Relaxed point defects in NaTi2Ag3O6 (C2/m)

Each is one defect in a periodic cell, named by the atoms that it adds and removes. Nearby atoms may have rearranged, and its site needn't be the most stable one. Unless it was free, the lattice is the bulk crystal's, which may come from another functional.

Ti in place of one O atom (Ag18Na6O35Ti13, charge +6), loosely relaxed in r2SCAN:
72
Lattice="7.1322 0 -6.2366 -5.3503 9.2495 -0.0023 8.9186 0 6.2434" pbc="T T T"
Na 4.402 4.63 -6.19
O 6.127 1.799 -5.282
O 3.429 6.411 -5.205
Ag 6.171 1.54 -3.244
Ag 6.093 4.593 -3.196
Ag 3.5 6.306 -3.15
Ag 6.224 7.443 -3.219
Ag 8.893 0.007 -3.108
Ag 3.46 3.419 -3.145
Ag 0.882 7.695 -3.146
Ag 8.536 3.17 -2.948
O 6.451 1.708 -1.196
O 13.902 0.023 -1.134
O 11.696 1.859 -1.065
O 0.587 4.64 -1.118
O 5.88 4.636 -1.113
O -1.677 6.343 -1.123
O 3.679 6.398 -1.107
O 9.034 6.415 -1.085
O 1.03 7.486 -1.084
O 6.313 7.558 -1.145
O -2.078 9.23 -1.127
O 3.389 9.246 -1.058
O 1.046 1.865 -1.012
O 9.016 2.912 -0.98
O 11.303 4.669 -1.034
Ti 5.736 3.037 -0.203
Ti -0.218 3.159 -0.174
Na 2.619 4.674 -0.24
Ti 2.495 1.235 -0.061
Ti 5.365 6.341 -0.126
Ti -2.694 7.552 -0.1
Na 0.008 9.232 -0.096
Ti 8.19 1.444 0.012
Ti 13.316 1.547 0.05
Ti 10.697 3.15 -0.012
Ti 0.022 6.192 -0.029
Ti 10.655 6.206 -0.003
Ti 2.645 7.684 -0.006
Ti 8.051 7.735 -0.047
Na 10.731 0.024 0.124
Na 8.074 4.7 0.079
O 4.28 1.916 0.528
O 12.774 0.019 1.048
O 12.331 2.831 1.05
O 7.032 2.892 1.012
O -0.62 4.602 1.025
O 1.658 6.35 1.019
O 6.933 6.411 0.98
O -1.039 7.485 0.98
O 4.323 7.453 1.027
O 9.63 7.526 1.034
O 2.048 9.247 1.033
O 9.694 1.762 1.087
O 10.105 4.678 1.085
O -3.404 9.221 1.062
O 2.057 2.946 1.241
O 4.544 4.422 1.17
Ti 3.718 3.016 1.915
Ag 7.217 6.311 3.036
Ag 12.483 0.056 3.078
Ag 9.863 1.694 3.139
Ag 7.054 3.028 3.071
Ag 9.782 4.688 3.098
Ag 1.801 6.23 3.089
Ag 4.448 7.812 3.083
Ag 1.819 9.232 3.078
Ag 4.724 5.055 3.27
Ag 4.525 0.825 3.404
O 7.167 2.941 5.117
O 4.573 7.508 5.146
Na 3.472 9.248 6.139

Ti in place of one O atom (Ag18Na6O35Ti13, charge -2), loosely relaxed in r2SCAN:
72
Lattice="7.1322 0 -6.2366 -5.3503 9.2495 -0.0023 8.9186 0 6.2434" pbc="T T T"
Na 4.47 4.628 -6.025
O 6.21 1.762 -5.211
O 3.439 6.47 -5.186
Ag 9.128 0.284 -3.17
Ag 6.419 1.553 -3.218
Ag 6.404 4.582 -3.185
Ag 3.654 6.465 -3.187
Ag 6.25 8.003 -3.191
Ag 0.849 7.657 -3.107
Ag 3.794 2.893 -2.781
Ag 9.019 3.103 -2.84
O 6.49 1.575 -1.196
O 0.431 4.647 -1.16
O 3.771 6.583 -1.178
O -1.96 9.093 -1.22
O 0.789 1.592 -1.114
O 6.243 4.726 -1.146
O -1.72 6.322 -1.067
O 1.004 7.516 -1.075
O 6.39 7.521 -1.123
O 8.651 0.021 -1.023
O 14.001 0 -1.039
O 9.077 6.38 -1.027
Na 2.597 4.765 -0.919
O 11.709 1.776 -0.827
O 9.078 2.884 -0.722
O 11.409 4.592 -0.707
Ti 5.622 3.082 -0.49
Ti 2.514 1.307 -0.417
Ti -0.125 3.091 -0.122
Ti 5.395 6.255 -0.123
Ti -2.668 7.613 -0.1
Ti 8.051 7.695 -0.069
Na 5.346 0.021 0.045
Ti 0.013 6.187 0.008
Ti 10.67 6.153 0.04
Ti 2.67 7.729 0
Na 5.365 9.216 -0.026
Ti 8.104 1.494 0.054
Ti 13.323 1.567 0.094
Na 8.066 4.651 0.144
Na 10.63 9.174 0.076
Ti 10.767 3.059 0.264
O 4.23 1.92 0.391
O 1.876 3.042 0.493
O 4.439 4.551 0.46
O 2.036 0.073 0.841
O 6.876 2.842 0.866
O 1.682 6.322 0.922
O -0.583 4.598 1.014
O 6.937 6.393 0.993
O 4.343 7.44 1.019
O -1.032 7.475 0.992
O 7.41 9.208 1.029
O 9.634 7.472 1.106
O 2.04 9.202 1.108
O 9.73 1.591 1.16
O 10.017 4.651 1.186
O 12.426 2.833 1.255
Ti 3.454 3.322 1.36
Ag 1.978 5.806 3.039
Ag 7.163 9.191 3.02
Ag 7.064 0.057 3.146
Ag 9.764 1.473 3.136
Ag 6.807 3.122 3.058
Ag 9.544 4.609 3.102
Ag 6.946 6.024 3.09
Ag 4.397 7.487 3.096
Ag 4.421 1.625 3.211
Ag 4.471 4.537 3.402
O 7.181 2.877 5.231
O 4.541 7.464 5.167

Ti in place of one O atom (Ag18Na6O35Ti13, charge -4), loosely relaxed in r2SCAN:
72
Lattice="7.1322 0 -6.2366 -5.3503 9.2495 -0.0023 8.9186 0 6.2434" pbc="T T T"
Na 4.483 4.609 -6.11
O 6.215 1.757 -5.195
O 3.443 6.443 -5.16
Ag 6.396 1.63 -3.191
Ag 6.44 4.632 -3.202
Ag 3.727 5.71 -3.188
Ag 6.243 7.873 -3.184
Ag 9.12 0.275 -3.134
Ag 0.869 7.653 -3.121
Ag 8.97 3.129 -2.876
Ag 3.751 2.987 -2.789
O 6.559 1.688 -1.18
O 0.423 4.658 -1.168
O 6.288 4.786 -1.161
O 3.773 6.605 -1.205
O -2.1 9.097 -1.191
O 0.767 1.58 -1.122
O -1.721 6.347 -1.057
O 0.993 7.537 -1.101
O 6.389 7.568 -1.12
O 8.637 9.24 -1.056
O 8.685 0.032 -1.035
O 9.081 6.396 -1.019
O 11.715 1.731 -0.847
O 9.124 2.893 -0.752
Na 2.554 4.823 -0.757
O 11.409 4.591 -0.725
Ti 5.652 3.182 -0.323
Ti 2.437 1.32 -0.218
Na 5.339 0.067 -0.069
Ti -0.087 3.086 -0.115
Ti 5.368 6.224 -0.148
Ti 8.031 7.685 -0.069
Ti 8.117 1.52 0.046
Ti -0.013 6.212 -0.012
Ti -2.697 7.623 -0.046
Ti 2.699 7.741 -0.034
Na 5.382 9.21 0.031
Na 10.592 9.162 0.039
Ti 13.342 1.562 0.084
O 4.224 1.969 0.066
Na 8.111 4.68 0.119
Ti 10.696 6.155 0.063
Ti 10.783 3.049 0.222
O 1.829 3.078 0.525
O 4.45 4.605 0.508
O 6.999 2.887 0.919
O 1.672 6.355 0.895
O -3.411 9.226 0.939
O -0.604 4.627 0.983
O 6.927 6.41 0.988
O -1.016 7.534 0.99
O 4.326 7.478 1.016
O 9.642 7.465 1.109
O 2.027 9.229 1.073
O 7.452 9.211 1.066
O 9.748 1.605 1.155
O 12.442 2.82 1.21
O 10.032 4.634 1.177
Ti 3.499 3.233 1.366
Ag 1.966 5.836 3.026
Ag 7.035 0.059 3.118
Ag 9.748 1.463 3.134
Ag 6.762 3.152 3.099
Ag 9.637 4.593 3.111
Ag 6.956 6.011 3.091
Ag 4.399 7.496 3.097
Ag 7.125 9.218 3.06
Ag 4.416 1.584 3.197
Ag 4.445 4.567 3.372
O 7.197 2.85 5.232
O 4.521 7.443 5.176

Ti in place of one O atom (Ag18Na6O35Ti13, charge +3, atomic moments summing to 0.7 μB), loosely relaxed in r2SCAN:
72
Lattice="7.1322 0 -6.2366 -5.3503 9.2495 -0.0023 8.9186 0 6.2434" pbc="T T T"
Na 4.446 4.501 -6.155
Na 1.806 9.214 -6.207
O 6.146 1.731 -5.211
O 3.487 6.325 -5.189
Ag 8.901 0.044 -3.304
Ag 6.448 1.872 -3.212
Ag 1.095 7.414 -3.206
Ag 3.591 3.027 -3.087
Ag 9 3.079 -3.104
Ag 0.918 4.55 -3.091
Ag 6.24 4.761 -3.083
Ag 3.669 6.258 -3.107
Ag 5.972 8.007 -2.897
Na 5.38 0.032 -1.602
O 6.387 1.956 -1.142
O -1.664 6.193 -1.058
O 1.012 7.345 -1.132
O 1.063 1.665 -1.04
O 9.037 2.895 -1.023
O 3.693 2.993 -1.049
O 0.684 4.544 -1.043
O 11.316 4.576 -1.012
O 5.96 4.739 -1.014
O 3.685 6.424 -1.023
O 9.047 6.377 -1.046
O 8.662 9.234 -0.994
O 8.502 0.025 -0.907
O 11.724 1.792 -0.917
O 6.37 7.483 -0.896
O -1.986 9.222 -0.44
Ti 8.004 1.652 -0.082
Ti 2.692 1.797 -0.101
Ti -2.654 7.388 -0.097
Ti 2.643 7.664 -0.079
Na 10.638 0.022 0.042
Ti 13.358 1.482 0.05
Ti -0.051 3.046 -0.01
Ti 5.444 3.228 0.029
Na 8.035 4.674 0.045
Ti 0.102 6.04 0.02
Ti 10.649 6.112 -0.022
Ti 10.713 3.063 0.118
Na 2.723 4.687 0.088
Ti 5.358 6.245 0.132
Ti 8.025 7.729 0.071
O 4.401 1.814 1.028
O -0.963 7.377 1.031
O 9.717 7.458 1.031
O 1.383 9.247 0.981
O 9.569 1.754 1.099
O 1.71 2.865 1.054
O 6.995 2.913 1.074
O -0.597 4.557 1.085
O 10.085 4.646 1.108
O 4.743 4.653 1.135
O 1.635 6.367 1.076
O 7.011 6.387 1.147
O 4.207 7.544 1.109
Ti -0.46 9.222 1.089
O 7.418 9.24 1.148
O 12.34 2.827 1.157
Ag 6.954 0 3.144
Ag 7.059 3.012 3.148
Ag 1.697 6.246 3.143
Ag 7.159 6.17 3.148
Ag 6.571 9.21 3.111
Ag 9.644 1.593 3.153
Ag 4.457 4.583 3.181
Ag 4.29 7.611 3.162
Ag 4.24 1.488 3.271
O 7.272 2.834 5.197
O 4.632 7.505 5.198

Ti in place of one O atom (Ag18Na6O35Ti13, charge +1, atomic moments summing to 0.8 μB), loosely relaxed in r2SCAN:
72
Lattice="7.1322 0 -6.2366 -5.3503 9.2495 -0.0023 8.9186 0 6.2434" pbc="T T T"
Na 4.37 4.527 -6.065
O 3.492 6.453 -5.314
O 6.121 1.732 -5.199
Ag 6.29 1.709 -3.162
Ag 8.96 2.944 -3.159
Ag 3.706 6.429 -3.186
Ag 0.951 7.536 -3.208
Ag 3.56 2.917 -3.123
Ag 6.234 4.743 -3.134
Ag 9.417 0.084 -2.864
Ag 6.359 7.767 -2.923
Ag -1.954 9.17 -2.845
O 1.122 7.295 -1.194
O 0.844 1.768 -1.139
O 6.421 1.935 -1.123
O 9.043 2.845 -1.062
O 3.69 3.014 -1.063
O 0.672 4.549 -1.091
O 11.317 4.596 -1.065
O 5.984 4.685 -1.066
O -1.734 6.03 -1.123
O 8.996 6.343 -1.056
O 3.728 6.419 -1.066
O 8.483 0.007 -0.985
O 11.714 1.74 -0.986
O 8.631 9.234 -1.043
Na 0.162 9.232 -0.903
O 6.348 7.503 -0.848
Ti -2.8 7.397 -0.433
Ti 2.479 1.801 -0.33
Ti 5.421 3.2 -0.054
Ti 0.068 6.07 -0.144
Ti -0.159 3.101 0.001
Ti 10.673 3.056 -0.032
Na 8.02 4.605 -0.015
Na 2.691 4.7 0.038
Ti 10.573 6.106 -0.045
Ti 5.325 6.202 0.043
Ti 2.633 7.712 0.004
Na 10.704 9.222 0.003
Na 10.655 0.008 0.07
Ti 7.973 1.541 0.056
Ti 13.32 1.459 0.065
Ti 7.989 7.732 0.096
O -0.963 7.681 0.469
O -3.101 9.245 0.465
O 4.412 1.618 0.89
O 7.206 0.001 1.036
O 9.613 1.752 1.03
O 1.687 2.85 0.958
O -0.644 4.649 1.038
O 1.556 6.377 1.036
O 4.251 7.496 1.044
O 9.708 7.476 1.018
O 12.3 2.797 1.098
O 6.953 2.898 1.084
O 4.707 4.606 1.082
O 10.072 4.615 1.056
O 7.033 6.314 1.088
O 7.404 9.23 1.122
Ti -1.468 9.196 1.333
Ag 7.024 0.015 3.114
Ag 9.809 1.484 3.053
Ag 7.161 3.082 3.148
Ag 9.866 4.555 3.101
Ag 4.451 4.685 3.127
Ag 7.145 6.168 3.086
Ag 1.702 6.251 3.109
Ag 4.417 7.729 3.052
Ag 4.589 1.845 3.151
O 4.414 7.45 5.074
O 7.207 2.893 5.219

Ti in place of one O atom (Ag18Na6O35Ti13, charge +5, atomic moments summing to 0.8 μB), loosely relaxed in r2SCAN:
72
Lattice="7.1322 0 -6.2366 -5.3503 9.2495 -0.0023 8.9186 0 6.2434" pbc="T T T"
Na 4.433 4.518 -6.133
O 6.142 1.721 -5.206
O 3.477 6.399 -5.157
Ag 6.407 1.892 -3.197
Ag 1.022 7.368 -3.186
Ag 3.575 2.996 -3.103
Ag 9.004 3.044 -3.102
Ag 0.924 4.542 -3.083
Ag 6.238 4.711 -3.083
Ag 3.631 6.246 -3.094
Ag 9.24 0.025 -3.017
Ag 6.22 7.627 -2.968
Na 5.231 0.031 -1.727
O 1.055 1.669 -1.055
O 6.341 1.894 -1.114
O 0.956 7.407 -1.098
O 11.697 1.769 -0.956
O 9.021 2.892 -1.032
O 3.705 2.978 -1.046
O 0.709 4.55 -1.026
O 11.312 4.597 -1.01
O 5.967 4.733 -1.018
O -1.648 6.217 -1.037
O 3.657 6.421 -1.028
O 9.048 6.389 -1.048
O 8.648 9.242 -1.035
O 8.513 0.023 -0.915
O 6.336 7.516 -0.928
O -1.977 9.226 -0.372
Ti 7.99 1.66 -0.082
Ti 2.676 1.8 -0.138
Ti -2.672 7.397 -0.122
Ti 2.626 7.658 -0.082
Ti 13.35 1.49 0.026
Ti -0.076 3.039 0.003
Ti 5.449 3.257 0.011
Ti 0.109 6.012 0.005
Ti 10.633 6.113 -0.018
Na 10.685 9.216 -0.011
Na 10.632 0.027 0.055
Ti 10.699 3.077 0.113
Na 2.714 4.66 0.129
Na 8.035 4.69 0.058
Ti 5.342 6.252 0.143
Ti 8.026 7.739 0.055
O 6.774 0.008 1.026
O 9.7 7.471 1.04
Ti -0.411 9.236 1.015
O 12.785 0.001 1.115
O 4.364 1.796 1.107
O 9.558 1.772 1.094
O 1.703 2.79 1.079
O 12.321 2.81 1.127
O 6.986 2.921 1.064
O -0.604 4.556 1.088
O 10.089 4.65 1.115
O 4.736 4.66 1.131
O 1.622 6.37 1.07
O 6.984 6.424 1.129
O -0.995 7.419 1.127
O 4.192 7.534 1.105
Ag 6.464 9.21 2.987
Ag 7.033 0.008 3.137
Ag 9.615 1.64 3.145
Ag 7.101 3.072 3.14
Ag 1.732 6.202 3.138
Ag 7.145 6.201 3.145
Ag 4.449 1.678 3.236
Ag 4.457 4.626 3.183
Ag 4.255 7.578 3.161
O 7.273 2.851 5.197
O 4.63 7.516 5.192

Ti in place of one O atom (Ag18Na6O35Ti13, charge -1, atomic moments summing to 0.8 μB), loosely relaxed in r2SCAN:
72
Lattice="7.1322 0 -6.2366 -5.3503 9.2495 -0.0023 8.9186 0 6.2434" pbc="T T T"
Na 4.473 4.619 -6.002
O 6.197 1.775 -5.227
O 3.437 6.467 -5.185
Ag 9.09 0.253 -3.162
Ag 6.399 1.556 -3.229
Ag 6.369 4.594 -3.188
Ag 3.645 6.463 -3.184
Ag 6.243 7.952 -3.195
Ag 0.851 7.646 -3.107
Ag 9.019 3.092 -2.854
Ag 3.804 2.896 -2.782
O 6.509 1.608 -1.197
O 0.437 4.644 -1.16
O 6.274 4.725 -1.151
O 3.77 6.588 -1.175
O -1.963 9.093 -1.216
O 0.803 1.607 -1.107
O -1.72 6.304 -1.067
O 1.012 7.501 -1.066
O 6.389 7.521 -1.118
O 8.65 9.241 -1.054
O 8.651 0.025 -1.007
O 9.073 6.361 -1.03
O 11.71 1.781 -0.851
Na 2.604 4.762 -0.928
O 9.061 2.891 -0.738
O 11.428 4.592 -0.724
Ti 5.628 3.098 -0.502
Ti 2.516 1.292 -0.406
Ti -0.128 3.095 -0.132
Ti 5.395 6.26 -0.119
Ti -2.672 7.603 -0.1
Ti 8.057 7.696 -0.07
Na 5.354 0.022 0.02
Ti 10.677 6.144 0.037
Ti 0.017 6.181 0.007
Ti 2.676 7.723 0.008
Na 5.367 9.222 -0.027
Ti 8.113 1.487 0.068
Ti 13.314 1.556 0.081
Na 10.626 9.178 0.074
Ti 10.764 3.068 0.247
Na 8.068 4.646 0.176
O 4.233 1.921 0.418
O 4.449 4.557 0.449
O 1.87 3.049 0.555
O 2.033 0.068 0.845
O 6.846 2.835 0.909
O 1.686 6.31 0.936
O -0.574 4.59 1.026
O 6.934 6.387 1.003
O 4.35 7.445 1.021
O -1.03 7.476 0.981
O 7.408 9.209 1.022
O 9.63 7.465 1.097
O 2.03 9.201 1.112
O 9.732 1.607 1.154
O 12.416 2.817 1.244
O 10.03 4.647 1.184
Ti 3.468 3.335 1.354
Ag 7.166 9.199 3.018
Ag 7.078 0.021 3.145
Ag 9.784 1.485 3.136
Ag 6.832 3.082 3.061
Ag 9.556 4.61 3.101
Ag 1.941 5.917 3.052
Ag 6.971 6.072 3.095
Ag 4.408 7.503 3.097
Ag 4.389 1.607 3.204
Ag 4.449 4.548 3.383
O 7.174 2.884 5.196
O 4.542 7.463 5.167

Ti in place of one O atom (Ag18Na6O35Ti13, charge -3, atomic moments summing to 0.9 μB), relaxed in r2SCAN:
72
Lattice="7.1322 0 -6.2366 -5.3503 9.2495 -0.0023 8.9186 0 6.2434" pbc="T T T"
Na 4.479 4.615 -6.101
O 6.211 1.762 -5.209
O 3.439 6.447 -5.166
Ag 6.41 1.589 -3.215
Ag 6.437 4.607 -3.194
Ag 3.726 5.754 -3.194
Ag 6.234 7.902 -3.183
Ag 9.118 0.269 -3.14
Ag 0.873 7.655 -3.118
Ag 9.006 3.119 -2.858
Ag 3.81 2.984 -2.798
O 6.541 1.636 -1.203
O 0.415 4.662 -1.164
O 3.772 6.607 -1.21
O -2.055 9.105 -1.189
O 0.774 1.594 -1.114
O 6.3 4.781 -1.15
O -1.718 6.349 -1.056
O 0.997 7.53 -1.094
O 6.38 7.563 -1.123
O 8.629 9.245 -1.052
O 8.682 0.034 -1.029
O 9.073 6.392 -1.016
O 11.703 1.744 -0.84
Na 2.556 4.816 -0.791
O 9.097 2.898 -0.733
O 11.401 4.59 -0.728
Ti 5.665 3.145 -0.436
Ti 2.463 1.315 -0.247
Ti 5.368 6.258 -0.155
Ti -0.108 3.089 -0.127
Ti -2.698 7.619 -0.054
Ti 8.04 7.69 -0.059
Na 5.338 0.045 -0.035
Ti -0.007 6.208 0.001
Ti 2.684 7.735 -0.035
Na 5.376 9.216 0.035
Na 10.597 9.169 0.039
Ti 8.117 1.506 0.055
Ti 13.327 1.565 0.085
Ti 10.689 6.157 0.054
O 4.254 1.962 0.194
Ti 10.773 3.058 0.233
Na 8.094 4.678 0.166
O 1.848 3.081 0.512
O 4.461 4.565 0.452
O 6.936 2.869 0.884
O 1.676 6.346 0.905
O -3.396 9.241 0.922
O -0.596 4.615 0.997
O 6.921 6.423 0.99
O -1.023 7.515 1.002
O 4.327 7.454 1.016
O 9.64 7.47 1.107
O 2.029 9.218 1.081
O 7.441 9.218 1.064
O 9.735 1.605 1.165
O 12.43 2.827 1.222
O 10.036 4.644 1.186
Ti 3.486 3.274 1.363
Ag 1.976 5.827 3.034
Ag 7.037 0.057 3.125
Ag 9.732 1.476 3.143
Ag 6.78 3.147 3.073
Ag 9.608 4.61 3.112
Ag 6.954 6.03 3.093
Ag 4.4 7.501 3.096
Ag 7.146 9.221 3.061
Ag 4.407 1.607 3.204
Ag 4.464 4.571 3.371
O 7.186 2.863 5.225
O 4.527 7.452 5.172

Ti in place of one Na atom (Ag18Na5O36Ti13, charge +3), relaxed in r2SCAN:
72
Lattice="7.1322 0 -6.2366 -5.3503 9.2495 -0.0023 8.9186 0 6.2434" pbc="T T T"
O 3.44 6.393 -5.252
O 6.268 1.497 -5.236
Ag 8.923 3.022 -3.154
Ag 3.573 6.243 -3.159
Ag 3.568 0.002 -3.121
Ag 8.869 0.001 -3.134
Ag 6.261 1.554 -3.126
Ag 3.57 3.031 -3.116
Ag 0.893 4.625 -3.122
Ag 6.232 4.606 -3.111
Ag 0.912 7.682 -3.13
Ag 6.247 7.683 -3.119
O 11.758 1.734 -1.051
O 6.38 1.795 -1.059
O 3.647 2.859 -1.051
O 9.088 2.86 -1.072
O 0.621 4.592 -1.064
O 5.961 4.616 -1.062
O 11.342 4.667 -1.073
O -1.695 6.394 -1.061
O 3.728 6.409 -1.076
O 1.009 7.445 -1.058
O 6.416 7.536 -1.053
O 3.284 9.247 -1.064
O 3.298 0 -1.032
O 14.314 0.002 -0.99
O 0.858 1.496 -1.008
O 9.052 6.387 -0.991
Ti 0.004 0.007 -0.007
Na 5.373 0.002 -0.025
Na 10.681 0 0.024
Ti 8.018 1.535 -0.007
Ti 2.729 1.57 -0.009
Ti 13.327 1.568 0.022
Ti -0.003 3.147 0.007
Ti 5.374 3.095 0.011
Ti 10.679 3.072 -0.013
Na 8.018 4.598 -0.004
Na 2.687 4.653 0.005
Ti 10.706 6.105 -0.006
Ti 0.024 6.183 0.009
Ti 5.329 6.157 -0.015
Ti -2.625 7.684 -0.02
Ti 2.686 7.717 0.005
Ti 7.976 7.68 0.012
O 1.743 0.001 0.991
O 12.756 0.004 1.033
O 1.653 2.864 0.989
O 9.845 7.752 1
O 7.42 0.004 1.061
O 4.288 1.714 1.053
O 9.695 1.807 1.053
O 6.977 2.84 1.074
O 12.399 2.86 1.06
O -0.641 4.585 1.069
O 4.746 4.635 1.06
O 10.082 4.659 1.064
O 1.617 6.392 1.07
O 7.059 6.393 1.051
O -1.051 7.518 1.05
O 4.325 7.457 1.056
Ag 7.185 0 3.133
Ag 4.458 1.567 3.118
Ag 9.794 1.569 3.123
Ag 4.473 4.645 3.108
Ag 7.136 6.221 3.115
Ag 4.444 7.696 3.124
Ag 7.132 3.006 3.156
Ag 1.78 6.228 3.152
O 7.266 2.858 5.25
O 4.437 7.754 5.236
Na 6.244 4.626 6.234

Ti in place of one Ag atom (Ag17Na6O36Ti13, charge +3), loosely relaxed in r2SCAN:
72
Lattice="7.1322 0 -6.2366 -5.3503 9.2495 -0.0023 8.9186 0 6.2434" pbc="T T T"
Na 7.135 0.036 -6.063
O 3.464 6.314 -5.192
O 6.148 1.95 -4.985
Ti 5.47 3.578 -4.168
Ag 8.877 3.022 -3.138
Ag 3.618 6.186 -3.088
Ag 0.933 7.592 -3.099
Ag 3.605 0.04 -3.034
Ag 6.26 7.591 -3.049
Ag 3.669 9.216 -3.026
Ag 6.397 1.221 -2.941
Ag 3.117 3.053 -2.909
O 5.645 4.028 -2.51
O 11.231 4.678 -1.179
O 1.031 1.663 -1.051
O 8.993 2.92 -1.057
O 0.735 4.66 -1.097
O -1.583 6.476 -1.055
O 3.306 0.002 -0.98
O 8.663 0.055 -0.997
O 14.03 0.064 -0.981
O 3.753 6.482 -0.99
O 9.039 6.465 -1.044
O 6.381 7.525 -0.985
O 1.033 7.552 -1.032
O 6.35 1.683 -0.897
O 11.784 1.894 -0.873
O 3.654 2.794 -0.887
Ti 0.167 3.121 -0.209
Ti 10.551 3.199 -0.099
Na 7.898 4.685 -0.105
Na 10.737 0.112 0.038
Ti 13.409 1.546 0.043
Na 2.759 4.664 0.024
Ti 0.028 6.236 0.046
Ti 10.708 6.199 -0.009
Ti 2.648 7.769 -0.04
Ti 2.655 1.462 0.074
Ti 8.013 1.548 0.149
Ti 5.278 2.874 0.1
Ti -2.671 7.671 0.082
Ti 8.07 7.734 0.054
Na -0.008 9.197 0.135
Ti 5.302 6.44 0.18
O 4.939 4.666 0.78
O 1.622 2.891 1.032
O -0.699 4.652 0.95
O 10.033 4.654 1.02
O 7.421 0.015 1.142
O 12.817 0.091 1.15
O 9.713 1.844 1.064
O 7.019 2.924 1.086
O 1.677 6.399 1.05
O 7.039 6.442 1.092
O -0.992 7.441 1.122
O 9.696 7.488 1.09
O 4.349 1.704 1.196
O 12.705 3.149 1.249
O 4.346 7.641 1.158
O -3.266 9.212 1.163
Ag 4.526 4.673 2.952
Ag 9.748 1.494 3.113
Ag 7.182 3.045 3.143
Ag 9.744 4.687 3.065
Ag 1.814 6.262 3.118
Ag 7.172 6.295 3.142
Ag 7.138 0.004 3.194
Ag 4.471 7.72 3.226
Ag 4.497 1.622 3.279
O 7.353 2.817 5.207
O 4.606 7.535 5.265
Na 6.209 4.665 5.78

One Na vacancy (Ag36Na11O72Ti24, charge -1), relaxed in r2SCAN:
143
Lattice="1.7864 0 12.48 7.1322 -9.2495 -6.2366 7.1322 9.2495 -6.2366" pbc="T T T"
Ag 10.702 -3.035 -9.359
Ag 10.699 0.001 -9.348
O 10.83 -2.858 -7.29
O 10.423 0.001 -7.295
O 10.83 2.861 -7.292
Ti 7.131 -6.228 -6.233
Na 9.799 -4.634 -6.238
Ti 9.804 -1.545 -6.231
Na 7.132 0.001 -6.236
Na 12.481 0.001 -6.226
Ti 9.803 1.547 -6.236
Ti 7.132 3.107 -6.235
Na 9.798 4.636 -6.238
O 6.082 -7.444 -5.158
O 8.776 -6.397 -5.171
O 6.525 -4.626 -5.174
O 8.785 -2.861 -5.178
O 6.105 -1.766 -5.183
O 11.457 -1.767 -5.179
O 9.191 0.001 -5.168
O 14.547 0.001 -5.169
O 6.104 1.767 -5.184
O 11.457 1.768 -5.18
O 8.785 2.862 -5.179
O 6.525 4.626 -5.175
O 8.777 6.399 -5.169
O 6.084 7.448 -5.157
Ag 6.244 -7.675 -3.113
Ag 8.915 -6.21 -3.11
Ag 6.24 -4.629 -3.121
Ag 3.562 -3.034 -3.112
Ag 8.917 -3.037 -3.112
Ag 6.24 -1.588 -3.119
Ag 11.595 -1.587 -3.11
Ag 8.921 0.001 -3.114
Ag 14.277 0.001 -3.117
Ag 6.239 1.59 -3.12
Ag 11.594 1.588 -3.112
Ag 3.562 3.036 -3.114
Ag 8.918 3.04 -3.113
Ag 6.239 4.632 -3.122
Ag 8.915 6.211 -3.108
Ag 6.247 7.678 -3.112
O 5.963 -4.627 -1.065
O 11.318 -4.627 -1.06
O 6.376 -1.759 -1.053
O 3.279 0.001 -1.073
O 8.643 0.001 -1.06
O 13.932 0.002 -1.089
O 6.376 1.761 -1.055
O 3.702 2.856 -1.051
O 5.962 4.629 -1.066
O 11.318 4.63 -1.059
O 6.374 -7.49 -1.048
O 9.05 -6.386 -1.047
O 3.704 -2.854 -1.048
O 9.051 -2.857 -1.048
O 11.728 -1.773 -1.045
O 11.728 1.775 -1.048
O 9.051 2.86 -1.049
O 9.05 6.388 -1.045
O 6.374 7.492 -1.046
Ti 8.025 -7.704 0.001
Ti 5.347 -6.161 -0.001
Ti 10.704 -6.16 0.009
Na 8.026 -4.62 0.004
Ti 5.333 -3.071 -0.001
Ti 10.718 -3.071 0.006
Ti 2.624 -1.511 0.009
Ti 8.025 -1.543 0.006
Ti 13.426 -1.51 0.01
Na 5.335 0.001 0.005
Na 10.715 0.001 0.002
Ti 2.623 1.515 -0.004
Ti 8.026 1.545 0.001
Ti 13.427 1.516 -0.002
Ti 5.333 3.072 0.001
Ti 10.717 3.073 0.008
Na 8.025 4.621 0.003
Ti 5.347 6.162 -0.002
Ti 8.026 7.706 0.005
O 9.677 -7.49 1.053
O 7.001 -6.386 1.052
O 4.732 -4.628 1.066
O 10.089 -4.627 1.072
O 7 -2.858 1.057
O 12.348 -2.854 1.057
O 4.323 -1.772 1.054
O 9.675 -1.759 1.061
O 2.118 0.002 1.096
O 7.407 0.001 1.067
O 12.772 0.001 1.08
O 4.323 1.776 1.052
O 9.675 1.761 1.061
O 7 2.859 1.055
O 12.347 2.855 1.056
O 4.732 4.629 1.066
O 10.089 4.628 1.073
O 7.001 6.387 1.053
O 9.677 7.492 1.054
Ag 9.804 -7.675 3.118
Ag 7.136 -6.209 3.115
Ag 4.459 -4.624 3.122
Ag 9.811 -4.63 3.129
Ag 7.133 -3.037 3.12
Ag 4.456 -1.587 3.119
Ag 9.812 -1.588 3.127
Ag 1.773 0.003 3.124
Ag 7.13 0.001 3.121
Ag 4.455 1.589 3.117
Ag 9.811 1.59 3.126
Ag 7.133 3.04 3.119
Ag 12.489 3.036 3.119
Ag 4.459 4.626 3.121
Ag 9.812 4.632 3.129
Ag 7.136 6.213 3.117
Ag 9.807 7.678 3.12
O 9.967 -7.444 5.164
O 7.273 -6.395 5.175
O 9.526 -4.624 5.181
O 7.266 -2.861 5.186
O 4.594 -1.766 5.187
O 9.946 -1.765 5.191
O 1.504 0.001 5.176
O 6.86 0.001 5.175
O 4.594 1.768 5.185
O 9.946 1.768 5.19
O 7.265 2.863 5.185
O 9.526 4.627 5.181
O 7.275 6.4 5.177
O 9.969 7.448 5.166
Na 6.252 -4.634 6.246
Ti 3.572 -3.087 6.245
Ti 8.919 -3.104 6.241
Ti 6.248 -1.545 6.243
Na 3.57 0.001 6.232
Ti 6.248 1.547 6.238
Na 6.252 4.637 6.244
Ti 8.919 6.233 6.239
O 5.221 -2.859 7.299
O 5.628 0.001 7.302
O 5.22 2.86 7.297
Ag 5.352 0.001 9.355
